Relaxed structures: Fm-3m Co2FeAl(111) on P42/mnm MgSb2O6(001)

5 cells of Co2FeAl(111) on 3 of MgSb2O6(001), with [1-21] along [110]; the film is strained by −1.1% and −4.9% in the plane and +3.3% along its normal. The learned potential PET-MAD placed the film on the substrate, for up to three pairs of terminations. DFT then relaxed up to 6 Å on each side of the interface, with the rest of the substrate held and the rest of the film rigid, and the same atoms of each slab alone.

The strained slab of Fm-3m Co2FeAl(111) alone (20 Al, 40 Co and 20 Fe atoms), relaxed in r2SCAN+rVV10:
80
Lattice="4.6503 4.6503 0 -9.3006 4.6503 0 0 0 25.92" pbc="T T F"
Fe -2.203 1.536 6.835
Fe 1.518 2.467 6.835
Fe -4.993 4.327 6.835
Fe -1.273 5.257 6.835
Fe -4.063 8.047 6.835
Co -0.64 3.1 7.579
Co 3.08 4.03 7.579
Co -7.15 4.96 7.579
Co -3.43 5.89 7.579
Co 0.29 6.82 7.579
Al -0.01 0.941 8.372
Al -2.8 3.731 8.372
Al 0.92 4.661 8.372
Al -5.59 6.521 8.372
Al -1.87 7.451 8.372
Co -2.169 1.572 9.222
Co 1.552 2.502 9.222
Co -4.959 4.362 9.222
Co -1.239 5.293 9.222
Co -4.029 8.083 9.222
Fe -4.331 2.2 10.076
Fe -0.611 3.13 10.076
Fe 3.109 4.061 10.076
Fe -7.121 4.99 10.076
Fe -3.401 5.921 10.076
Co 0.018 0.969 10.876
Co -2.772 3.759 10.876
Co 0.948 4.689 10.876
Co -5.563 6.549 10.876
Co -1.842 7.479 10.876
Al -2.143 1.599 11.728
Al 1.577 2.529 11.728
Al -4.933 4.389 11.728
Al -1.213 5.319 11.728
Al -4.003 8.109 11.728
Co -4.301 2.231 12.539
Co -0.581 3.162 12.539
Co 3.139 4.092 12.539
Co -7.092 5.022 12.539
Co -3.371 5.952 12.539
Fe 0.039 0.991 13.381
Fe -2.751 3.781 13.381
Fe 0.969 4.712 13.381
Fe -5.542 6.572 13.381
Fe -1.821 7.502 13.381
Co -2.131 1.611 14.222
Co 1.589 2.542 14.222
Co -4.921 4.402 14.222
Co -1.201 5.332 14.222
Co -3.991 8.122 14.222
Al -4.301 2.231 15.063
Al -0.581 3.162 15.063
Al 3.139 4.092 15.063
Al -7.092 5.022 15.063
Al -3.371 5.952 15.063
Co 0.039 0.991 15.905
Co -2.751 3.781 15.905
Co 0.969 4.712 15.905
Co -5.542 6.572 15.905
Co -1.821 7.502 15.905
Fe -2.131 1.611 16.746
Fe 1.589 2.542 16.746
Fe -4.921 4.402 16.746
Fe -1.201 5.332 16.746
Fe -3.991 8.122 16.746
Co -4.301 2.231 17.588
Co -0.581 3.162 17.588
Co 3.139 4.092 17.588
Co -7.092 5.022 17.588
Co -3.371 5.952 17.588
Al 0.039 0.991 18.429
Al -2.751 3.781 18.429
Al 0.969 4.712 18.429
Al -5.542 6.572 18.429
Al -1.821 7.502 18.429
Co -2.131 1.611 19.27
Co 1.589 2.542 19.27
Co -4.921 4.402 19.27
Co -1.201 5.332 19.27
Co -3.991 8.122 19.27

The strained slab of Fm-3m Co2FeAl(111) alone (20 Al, 40 Co and 20 Fe atoms), relaxed in r2SCAN+rVV10:
80
Lattice="4.6503 4.6503 0 -9.3006 4.6503 0 0 0 25.92" pbc="T T F"
Co -1.185 2.84 6.777
Co 2.535 3.77 6.777
Co -7.696 4.7 6.777
Co -3.976 5.63 6.777
Co -0.255 6.56 6.777
Fe -0.554 0.682 7.647
Fe -3.344 3.472 7.647
Fe 0.376 4.402 7.647
Fe -6.134 6.262 7.647
Fe -2.414 7.192 7.647
Co 1.005 2.241 8.318
Co -5.505 4.101 8.318
Co -1.785 5.031 8.318
Co 1.936 5.961 8.318
Co -4.575 7.821 8.318
Al -1.155 2.871 9.224
Al 2.566 3.801 9.224
Al -7.665 4.731 9.224
Al -3.945 5.661 9.224
Al -0.225 6.591 9.224
Co -0.523 0.713 10.059
Co -3.313 3.503 10.059
Co 0.407 4.433 10.059
Co -6.104 6.293 10.059
Co -2.383 7.223 10.059
Fe -2.685 1.342 10.892
Fe 1.035 2.272 10.892
Fe -5.475 4.133 10.892
Fe -1.755 5.062 10.892
Fe -4.545 7.853 10.892
Co -1.127 2.901 11.702
Co 2.594 3.831 11.702
Co -7.637 4.761 11.702
Co -3.917 5.691 11.702
Co -0.197 6.621 11.702
Al -0.492 0.746 12.539
Al -3.282 3.536 12.539
Al 0.438 4.466 12.539
Al -6.072 6.326 12.539
Al -2.352 7.256 12.539
Co -2.662 1.366 13.381
Co 1.058 2.296 13.381
Co -5.452 4.156 13.381
Co -1.732 5.086 13.381
Co -4.522 7.876 13.381
Fe -1.112 2.916 14.222
Fe 2.608 3.846 14.222
Fe -7.622 4.776 14.222
Fe -3.902 5.706 14.222
Fe -0.182 6.636 14.222
Co -0.492 0.746 15.063
Co -3.282 3.536 15.063
Co 0.438 4.466 15.063
Co -6.072 6.326 15.063
Co -2.352 7.256 15.063
Al -2.662 1.366 15.905
Al 1.058 2.296 15.905
Al -5.452 4.156 15.905
Al -1.732 5.086 15.905
Al -4.522 7.876 15.905
Co -1.112 2.916 16.746
Co 2.608 3.846 16.746
Co -7.622 4.776 16.746
Co -3.902 5.706 16.746
Co -0.182 6.636 16.746
Fe -0.492 0.746 17.588
Fe -3.282 3.536 17.588
Fe 0.438 4.466 17.588
Fe -6.072 6.326 17.588
Fe -2.352 7.256 17.588
Co -2.662 1.366 18.429
Co 1.058 2.296 18.429
Co -5.452 4.156 18.429
Co -1.732 5.086 18.429
Co -4.522 7.876 18.429
Al -1.112 2.916 19.27
Al 2.608 3.846 19.27
Al -7.622 4.776 19.27
Al -3.902 5.706 19.27
Al -0.182 6.636 19.27

The interface (20 Al, 40 Co, 20 Fe, 12 Mg, 72 O and 24 Sb atoms), relaxed in r2SCAN+rVV10:
188
Lattice="4.6503 4.6503 0 -9.3006 4.6503 0 0 0 46.08" pbc="T T F"
O -5.927 3.37 7.004
O -1.277 3.37 7.004
O -8.02 5.928 7.008
O -3.37 5.928 7.008
O 1.28 5.928 7.008
O -5.927 8.02 7.004
Sb 0 0 7.444
Sb -4.65 4.65 7.444
Sb 0 4.65 7.444
Mg -2.326 2.324 8.618
Mg 2.325 2.324 8.618
Mg -2.326 6.974 8.618
O -0.915 0.913 8.92
O -3.736 3.735 8.919
O 0.914 3.735 8.919
O -5.565 5.564 8.92
O -0.915 5.564 8.92
O -3.736 8.385 8.919
O 1.405 1.403 10.416
O -6.056 3.246 10.415
O -1.405 3.246 10.415
O 3.245 3.246 10.415
O -3.246 6.054 10.416
O 1.405 6.054 10.416
Sb -4.649 4.649 10.456
Sb 0.001 4.649 10.456
Sb -4.649 9.299 10.456
O -0.921 0.924 11.92
Sb -2.325 2.325 11.914
Sb 2.326 2.325 11.914
O -3.727 3.727 11.921
O 0.923 3.727 11.921
O -5.572 5.574 11.92
O -0.921 5.574 11.92
Sb -2.325 6.975 11.914
O -3.727 8.378 11.921
Mg 0 0 13.484
O 1.437 1.437 13.484
O -6.087 3.213 13.484
O -1.437 3.213 13.484
O 3.213 3.213 13.484
Mg -4.65 4.65 13.484
Mg 0 4.65 13.484
O -3.213 6.087 13.484
O 1.437 6.087 13.484
Sb -2.325 2.325 15.034
Sb 2.325 2.325 15.034
Sb -2.325 6.975 15.034
O -0.921 0.921 15.069
O -3.729 3.729 15.069
O 0.921 3.729 15.069
O -5.571 5.571 15.069
O -0.921 5.571 15.069
O -3.729 8.38 15.069
O 1.404 1.404 16.525
O -6.055 3.246 16.525
O -1.404 3.246 16.525
O 3.246 3.246 16.525
O -3.246 6.055 16.525
O 1.404 6.055 16.525
Sb 0 0 16.56
Sb -4.65 4.65 16.56
Sb 0 4.65 16.56
O -0.888 0.888 18.111
Mg -2.325 2.325 18.111
Mg 2.325 2.325 18.111
O -3.762 3.762 18.111
O 0.888 3.762 18.111
O -5.539 5.539 18.111
O -0.888 5.539 18.111
Mg -2.325 6.975 18.111
O -3.762 8.412 18.111
Sb -4.667 9.276 19.649
O -1.387 3.239 19.692
O -6.062 3.272 19.715
O 3.204 3.252 19.706
Sb -4.646 4.661 19.668
Sb -0.002 4.654 19.654
O -7.898 6.016 19.703
O -3.22 6.047 19.695
O 1.389 6.067 19.692
O -0.973 0.889 21.124
O 0.914 3.71 21.146
Sb -2.329 2.328 21.161
O -3.656 3.779 21.165
O -0.879 5.588 21.166
O -5.489 5.685 21.164
Sb -7.004 6.939 21.188
Sb -2.33 6.977 21.22
O -3.801 8.342 21.161
O -5.952 3.49 22.471
O 1.273 1.371 22.677
O -1.399 3.174 22.723
Mg 0.014 4.633 22.715
Mg 4.482 4.55 22.678
O 1.524 5.995 22.74
Mg -4.419 4.862 22.768
O -3.036 6.217 22.823
O 3.027 3.142 22.872
Sb -2.122 2.122 24.278
Sb 1.863 2.32 24.328
O -0.698 0.707 24.41
Sb -6.288 3.331 24.372
O -4.265 3.333 24.434
O 0.611 3.998 24.514
O -5.867 5.324 24.494
O -2.476 5.069 25.715
O -5.313 7.593 25.692
Al -3.623 3.685 26.1
Al 4.025 4.735 26.109
Al 0.612 4.247 26.306
Al -5.686 5.844 26.279
Al -2.338 6.675 26.605
Co 1.082 1.833 27.078
Co 2.121 5.794 27.276
Co -1.586 4.573 27.362
Co -4.381 7.521 27.43
Co -5.455 3.764 27.47
Fe 2.624 3.528 28.042
Fe -0.073 6.285 28.017
Fe -7.53 4.461 28.075
Fe -0.93 2.531 28.176
Fe -3.865 5.35 28.201
Co -0.417 0.383 28.844
Co -3.167 3.187 28.831
Co 0.555 4.137 28.886
Co -5.987 6.008 28.872
Co -2.257 6.903 28.99
Al 1.164 1.944 29.722
Al -5.335 3.822 29.821
Al -1.613 4.749 29.782
Al 2.1 5.694 29.757
Al -4.413 7.557 29.805
Co -0.982 2.588 30.6
Co 2.711 3.519 30.561
Co -7.5 4.467 30.601
Co -3.776 5.383 30.618
Co -0.052 6.311 30.585
Fe -0.366 0.425 31.404
Fe -3.149 3.218 31.418
Fe 0.571 4.154 31.416
Fe -5.95 6.022 31.422
Fe -2.217 6.944 31.435
Co 1.2 1.994 32.24
Co -5.31 3.854 32.24
Co -1.59 4.784 32.24
Co 2.131 5.715 32.24
Co -4.38 7.575 32.24
Al -0.97 2.614 33.081
Al 2.75 3.544 33.081
Al -7.48 4.474 33.081
Al -3.76 5.404 33.081
Al -0.04 6.335 33.081
Co -0.35 0.444 33.923
Co -3.14 3.234 33.923
Co 0.58 4.164 33.923
Co -5.93 6.024 33.923
Co -2.21 6.955 33.923
Fe 1.2 1.994 34.764
Fe -5.31 3.854 34.764
Fe -1.59 4.784 34.764
Fe 2.131 5.715 34.764
Fe -4.38 7.575 34.764
Co -0.97 2.614 35.605
Co 2.75 3.544 35.605
Co -7.48 4.474 35.605
Co -3.76 5.404 35.605
Co -0.04 6.335 35.605
Al -0.35 0.444 36.447
Al -3.14 3.234 36.447
Al 0.58 4.164 36.447
Al -5.93 6.024 36.447
Al -2.21 6.955 36.447
Co 1.2 1.994 37.288
Co -5.31 3.854 37.288
Co -1.59 4.784 37.288
Co 2.131 5.715 37.288
Co -4.38 7.575 37.288
Fe -0.97 2.614 38.13
Fe 2.75 3.544 38.13
Fe -7.48 4.474 38.13
Fe -3.76 5.404 38.13
Fe -0.04 6.335 38.13
Co -0.35 0.444 38.971
Co -3.14 3.234 38.971
Co 0.58 4.164 38.971
Co -5.93 6.024 38.971
Co -2.21 6.955 38.971

The strained slab of Fm-3m Co2FeAl(111) alone (20 Al, 40 Co and 20 Fe atoms), relaxed in r2SCAN+rVV10:
80
Lattice="4.6503 4.6503 0 -9.3006 4.6503 0 0 0 25.92" pbc="T T F"
Al -3.553 2.903 6.823
Al 0.167 3.833 6.823
Al 3.888 4.763 6.823
Al -6.343 5.694 6.823
Al -2.623 6.624 6.823
Co 0.804 1.681 7.691
Co -5.706 3.541 7.691
Co -1.986 4.471 7.691
Co 1.734 5.401 7.691
Co -4.776 7.261 7.691
Fe -1.356 2.309 8.309
Fe 2.364 3.239 8.309
Fe -7.867 4.169 8.309
Fe -4.147 5.099 8.309
Fe -0.426 6.029 8.309
Co -3.518 2.937 9.265
Co 0.202 3.867 9.265
Co 3.923 4.797 9.265
Co -6.308 5.727 9.265
Co -2.588 6.657 9.265
Al 0.836 1.71 10.081
Al -5.674 3.57 10.081
Al -1.954 4.5 10.081
Al 1.766 5.43 10.081
Al -4.744 7.29 10.081
Co -1.325 2.339 10.899
Co 2.396 3.269 10.899
Co -7.835 4.199 10.899
Co -4.115 5.129 10.899
Co -0.395 6.059 10.899
Fe -3.487 2.966 11.716
Fe 0.234 3.896 11.716
Fe 3.954 4.826 11.716
Fe -6.277 5.756 11.716
Fe -2.557 6.686 11.716
Co 0.864 1.737 12.539
Co -5.646 3.597 12.539
Co -1.926 4.527 12.539
Co 1.795 5.457 12.539
Co -4.716 7.317 12.539
Al -1.306 2.357 13.381
Al 2.415 3.287 13.381
Al -7.816 4.217 13.381
Al -4.096 5.147 13.381
Al -0.376 6.077 13.381
Co -3.476 2.977 14.222
Co 0.245 3.907 14.222
Co 3.965 4.837 14.222
Co -6.266 5.767 14.222
Co -2.546 6.697 14.222
Fe 0.864 1.737 15.063
Fe -5.646 3.597 15.063
Fe -1.926 4.527 15.063
Fe 1.795 5.457 15.063
Fe -4.716 7.317 15.063
Co -1.306 2.357 15.905
Co 2.415 3.287 15.905
Co -7.816 4.217 15.905
Co -4.096 5.147 15.905
Co -0.376 6.077 15.905
Al -3.476 2.977 16.746
Al 0.245 3.907 16.746
Al 3.965 4.837 16.746
Al -6.266 5.767 16.746
Al -2.546 6.697 16.746
Co 0.864 1.737 17.588
Co -5.646 3.597 17.588
Co -1.926 4.527 17.588
Co 1.795 5.457 17.588
Co -4.716 7.317 17.588
Fe -1.306 2.357 18.429
Fe 2.415 3.287 18.429
Fe -7.816 4.217 18.429
Fe -4.096 5.147 18.429
Fe -0.376 6.077 18.429
Co -3.476 2.977 19.27
Co 0.245 3.907 19.27
Co 3.965 4.837 19.27
Co -6.266 5.767 19.27
Co -2.546 6.697 19.27
